Relaxed structures: I4/mmm SrO2(001) on R-3c Al2O3(01-12)

2 cells of SrO2(001) on 1 of Al2O3(01-12), with [1-10] along [2-1-10]; the film is strained by +2.4% and −4.9% in the plane and +1.2% along its normal. The learned potential PET-MAD placed the film on the substrate, for up to three pairs of terminations. DFT then relaxed up to 6 Å on each side of the interface, with the rest of the substrate held and the rest of the film rigid, and the same atoms of each slab alone.

The interface (20 Al, 54 O and 12 Sr atoms), relaxed in r2SCAN+rVV10:
86
Lattice="4.7491 0 0 0 5.1145 0 0 0 50.4" pbc="T T F"
O 3.141 1.017 7.336
O 3.983 3.575 7.338
Al 4.614 0.123 7.745
Al 2.51 2.68 7.745
O 0.93 1.597 8.251
O 1.445 4.154 8.251
Al 2.357 0.474 9.026
Al 0.019 3.032 9.027
O 3.11 2.291 9.476
O 4.014 4.849 9.476
O 1.638 0.562 10.752
O 0.736 3.118 10.753
Al 2.376 2.348 11.138
Al 4.748 4.905 11.139
O 3.829 1.233 11.846
O 3.295 3.791 11.846
Al 2.375 0.119 12.554
Al 0 2.676 12.554
O 1.647 1.909 12.909
O 0.727 4.466 12.909
O 3.102 0.206 14.255
O 4.022 2.763 14.255
Al 2.375 1.996 14.61
Al 0 4.553 14.61
O 0.92 0.881 15.318
O 1.454 3.438 15.318
Al 0 2.323 16.026
Al 2.375 4.881 16.026
O 3.102 1.556 16.381
O 4.022 4.114 16.381
O 0.727 2.411 17.727
O 1.647 4.968 17.727
Al 2.375 1.643 18.082
Al 0 4.201 18.082
O 3.828 0.527 18.782
O 3.295 3.084 18.782
Al 4.748 1.968 19.495
Al 2.375 4.525 19.495
O 1.643 1.202 19.871
O 0.731 3.759 19.871
O 4.027 2.038 21.174
O 3.096 4.595 21.173
Al 2.372 1.286 21.578
Al 0.003 3.843 21.578
O 0.911 0.165 22.348
O 1.463 2.721 22.348
Al 4.675 1.652 22.949
Al 2.448 4.209 22.949
O 3.102 0.796 23.278
O 4.021 3.353 23.278
O 0.341 1.232 24.81
O 2.033 3.79 24.809
Sr 2.525 1.583 25.546
Sr 4.598 4.139 25.547
O 0.137 1.753 26.192
O 2.238 4.311 26.191
O 2.401 1.496 28.115
O 4.722 4.053 28.115
Sr 0.017 1.495 28.855
Sr 2.357 4.052 28.856
O 2.374 1.503 29.606
O 0 4.06 29.606
O 4.748 1.504 31.462
O 2.374 4.061 31.462
Sr 2.374 1.505 32.215
Sr 0 4.062 32.215
O 0 1.503 32.965
O 2.374 4.06 32.965
O 2.374 1.504 34.822
O 4.748 4.061 34.822
Sr 0 1.505 35.574
Sr 2.374 4.062 35.574
O 2.374 1.503 36.325
O 0 4.06 36.325
O 4.748 1.504 38.181
O 2.374 4.061 38.181
Sr 2.37 1.504 38.924
Sr 4.744 4.061 38.924
O 4.745 1.502 39.675
O 2.371 4.059 39.675
O 2.377 1.503 41.547
O 0.002 4.06 41.547
Sr 0.002 1.495 42.262
Sr 2.376 4.053 42.262
O 2.376 1.492 43.056
O 0.002 4.049 43.056

The strained slab of I4/mmm SrO2(001) alone (24 O and 12 Sr atoms), relaxed in r2SCAN+rVV10:
36
Lattice="4.7491 0 0 0 5.1145 0 0 0 32" pbc="T T F"
O 0 1.502 6.857
O 2.375 4.059 6.857
Sr 2.375 1.504 7.657
Sr 0 4.061 7.657
O 0 1.506 8.362
O 2.375 4.063 8.362
O 2.374 1.515 10.223
O 4.748 4.073 10.224
Sr 4.748 1.508 10.964
Sr 2.374 4.065 10.964
O 2.374 1.503 11.713
O 0 4.06 11.713
O 4.748 1.504 13.569
O 2.373 4.061 13.569
Sr 2.374 1.505 14.322
Sr 4.748 4.062 14.322
O 0 1.503 15.073
O 2.374 4.06 15.073
O 2.373 1.504 16.929
O 4.748 4.061 16.929
Sr 4.748 1.505 17.681
Sr 2.374 4.062 17.681
O 2.374 1.503 18.432
O 0 4.06 18.432
O 4.748 1.504 20.288
O 2.373 4.061 20.288
Sr 2.369 1.504 21.031
Sr 4.744 4.061 21.031
O 4.745 1.502 21.782
O 2.37 4.059 21.782
O 2.377 1.503 23.654
O 0.002 4.06 23.654
Sr 0.002 1.495 24.369
Sr 2.376 4.053 24.369
O 2.376 1.492 25.164
O 0.002 4.049 25.164
